Relaxed structures from a DFT study of CH2NH2 adsorbed on Cu(111)

They can include metastable forms and reference structures, such as a clean host or a free molecule. Learned potentials proposed many of the starting structures, and made any amorphous part.

A slab (CCu64H4N), relaxed in rev-vdW-DF2 with the first 32 atoms held:
70
Lattice="10.2041 0 0 -5.102 8.837 0 0 0 22.5" pbc="T T F"
Cu 1.276 0.736 6
Cu 3.826 0.736 6
Cu 6.378 0.736 6
Cu 8.929 0.736 6
Cu 0 2.946 6
Cu 2.551 2.946 6
Cu 5.102 2.946 6
Cu 7.653 2.946 6
Cu -1.276 5.155 6
Cu 1.275 5.155 6
Cu 3.826 5.155 6
Cu 6.378 5.155 6
Cu -2.551 7.364 6
Cu 0 7.364 6
Cu 2.551 7.364 6
Cu 5.102 7.364 6
Cu 0 0 8.083
Cu 2.551 0 8.083
Cu 5.102 0 8.083
Cu 7.653 0 8.083
Cu -1.276 2.209 8.083
Cu 1.275 2.209 8.083
Cu 3.826 2.209 8.083
Cu 6.378 2.209 8.083
Cu -2.551 4.418 8.083
Cu 0 4.418 8.083
Cu 2.551 4.418 8.083
Cu 5.102 4.418 8.083
Cu -3.827 6.628 8.083
Cu -1.276 6.628 8.083
Cu 1.276 6.628 8.083
Cu 3.826 6.628 8.083
Cu -0.035 1.49 10.135
Cu 7.62 1.494 10.139
Cu -1.312 3.704 10.144
Cu 1.242 3.697 10.139
Cu 3.798 3.7 10.146
Cu 6.349 3.7 10.142
Cu -0.036 5.904 10.135
Cu 2.52 5.907 10.148
Cu 5.076 5.91 10.15
Cu 1.244 8.118 10.139
Cu 3.799 8.119 10.146
Cu 2.537 1.477 10.171
Cu 5.051 1.48 10.176
Cu -2.586 5.933 10.176
Cu -3.841 8.108 10.161
Cu -1.321 8.127 10.193
Cu 1.196 0.772 12.163
Cu 6.369 0.754 12.188
Cu 8.886 0.759 12.208
Cu -0.041 2.967 12.206
Cu 2.508 2.99 12.189
Cu 5.076 2.986 12.204
Cu 7.618 2.966 12.21
Cu -1.304 5.161 12.197
Cu 1.244 5.166 12.211
Cu 3.789 5.176 12.215
Cu 6.334 5.162 12.206
Cu 0.009 7.35 12.164
Cu 2.524 7.382 12.213
Cu 5.051 7.375 12.196
Cu 3.817 0.789 12.321
Cu -2.597 7.369 12.355
N 3.558 0.368 14.32
C -2.356 7.962 14.271
H -3.338 8.133 14.728
H 4.468 0.221 14.763
H 3.084 1.131 14.81
H -1.846 7.144 14.795

A slab (CCu64H4N), relaxed in rev-vdW-DF2 with the first 32 atoms held:
70
Lattice="10.2041 0 0 -5.102 8.837 0 0 0 22.5" pbc="T T F"
Cu 1.276 0.736 6
Cu 3.826 0.736 6
Cu 6.378 0.736 6
Cu 8.929 0.736 6
Cu 0 2.946 6
Cu 2.551 2.946 6
Cu 5.102 2.946 6
Cu 7.653 2.946 6
Cu -1.276 5.155 6
Cu 1.275 5.155 6
Cu 3.826 5.155 6
Cu 6.378 5.155 6
Cu -2.551 7.364 6
Cu 0 7.364 6
Cu 2.551 7.364 6
Cu 5.102 7.364 6
Cu 0 0 8.083
Cu 2.551 0 8.083
Cu 5.102 0 8.083
Cu 7.653 0 8.083
Cu -1.276 2.209 8.083
Cu 1.275 2.209 8.083
Cu 3.826 2.209 8.083
Cu 6.378 2.209 8.083
Cu -2.551 4.418 8.083
Cu 0 4.418 8.083
Cu 2.551 4.418 8.083
Cu 5.102 4.418 8.083
Cu -3.827 6.628 8.083
Cu -1.276 6.628 8.083
Cu 1.276 6.628 8.083
Cu 3.826 6.628 8.083
Cu 2.521 1.493 10.138
Cu 5.074 1.492 10.144
Cu -1.31 3.695 10.145
Cu 1.243 3.697 10.148
Cu 3.799 3.699 10.139
Cu 6.345 3.697 10.142
Cu -2.584 5.908 10.142
Cu -0.033 5.91 10.148
Cu 2.52 5.907 10.139
Cu -1.309 8.12 10.14
Cu 1.242 8.124 10.133
Cu -0.047 1.485 10.157
Cu 7.644 1.474 10.171
Cu 5.066 5.934 10.177
Cu -3.881 8.11 10.174
Cu 3.807 8.127 10.196
Cu 1.27 0.789 12.161
Cu 3.791 0.758 12.21
Cu 6.326 0.753 12.196
Cu -0.039 2.988 12.193
Cu 2.517 2.971 12.209
Cu 5.064 2.963 12.208
Cu 7.608 2.975 12.205
Cu -1.315 5.176 12.213
Cu 1.228 5.17 12.217
Cu 3.769 5.152 12.188
Cu 6.35 5.155 12.197
Cu -2.568 7.38 12.188
Cu -0.05 7.385 12.213
Cu 2.454 7.36 12.158
Cu 5.077 7.343 12.332
Cu 8.893 0.776 12.354
C 9.337 0.319 14.271
N 4.772 7.772 14.326
H -0.129 1.02 14.677
H 4.089 7.111 14.704
H 8.4 0.405 14.836
H 5.629 7.7 14.882
